Relaxed structures: Al0.1875Ga0.8125As/In0.5625Al0.4375As0.0625P0.9375 on GaAs(001)

Each layer is strained to the substrate's lattice, and an alloy is one quasirandom cell.

A superlattice of the two layers (Al14As25Ga20In14P23), relaxed in r2SCAN:
96
Lattice="7.9917 0 0 0 7.9917 0 0 0 34.2511" pbc="T T T"
Ga 4.009 4.013 0.727
Ga 7.977 4.011 0.684
Ga 4.009 7.978 0.739
Al 7.975 7.976 0.671
As 1.988 4.016 2.103
As 6.003 3.998 2.134
As 1.98 7.972 2.099
As 6.01 7.99 2.133
Ga 1.994 1.996 3.499
Ga 5.998 1.997 3.538
Ga 1.994 5.996 3.536
Ga 5.998 5.995 3.541
As 0.01 1.998 4.941
As 3.987 1.998 4.934
As 3.994 5.994 4.946
As 0.002 5.994 4.955
Al 0.003 0.003 6.351
Ga 3.994 0.003 6.359
Al 0.003 3.993 6.35
Ga 3.994 3.994 6.357
As 1.993 0 7.77
As 6 0.002 7.766
As 1.994 3.996 7.767
As 5.999 3.994 7.763
Ga 1.997 2 9.182
Ga 5.997 2 9.181
Ga 1.997 5.991 9.183
Ga 5.997 5.992 9.182
As 0.002 1.997 10.606
As 3.997 1.999 10.578
As 0.003 5.994 10.611
As 3.996 5.992 10.583
Al 0.005 0.003 12.027
Ga 3.995 0.003 11.984
Ga 0.003 3.992 12.029
Ga 3.995 3.992 11.987
As 2.024 0.009 13.421
As 5.972 0.002 13.407
As 2.024 3.986 13.427
As 5.971 3.992 13.416
Ga 5.951 1.993 14.83
Ga 2.047 5.996 14.822
Ga 5.95 5.997 14.818
Ga 2.048 1.994 14.861
As 0.001 6.005 16.129
As 7.979 1.984 16.166
As 4.019 1.994 16.346
As 4 5.994 16.309
Al 4.015 4.012 17.758
In 7.97 4.012 17.752
Al 4.009 7.972 17.767
In 7.976 7.972 17.794
P 2.098 3.993 19.12
P 2.115 -0.001 19.163
P 5.891 4.088 19.201
P 5.873 7.892 19.225
Al 5.947 5.981 20.628
In 2.059 2.017 20.68
In 5.945 2.003 20.652
In 2.054 5.971 20.679
P 7.873 6 21.995
P 7.987 1.983 22.122
P 4.132 5.895 22.139
P 4.015 2.087 22.268
Al 4.079 4.026 23.591
In 7.909 4.028 23.587
In 4.032 7.95 23.622
In 7.946 7.949 23.623
As 2.104 4.113 25
P 5.878 3.998 25.127
P 2.004 7.884 25.101
P 5.976 0.002 25.218
In 2.055 1.989 26.509
Al 5.94 2.017 26.483
Al 2.045 6.016 26.506
Al 5.944 5.98 26.472
P 7.981 5.977 27.686
P 7.875 2.016 27.803
P 4.008 5.999 27.898
P 4.122 1.999 28.014
Al 4.03 4.032 29.287
In 7.948 4.037 29.287
Al 4.037 7.96 29.29
In 7.937 7.953 29.255
P 2.094 4.001 30.626
P 2.084 7.99 30.609
P 5.884 4.118 30.761
P 5.892 7.873 30.761
In 2.033 1.996 32.148
In 5.959 2 32.158
In 2.032 6 32.159
Al 5.955 5.994 32.2
P 7.902 5.993 33.578
P 0.002 1.999 33.655
P 3.993 1.996 33.728
P 4.082 5.999 33.653
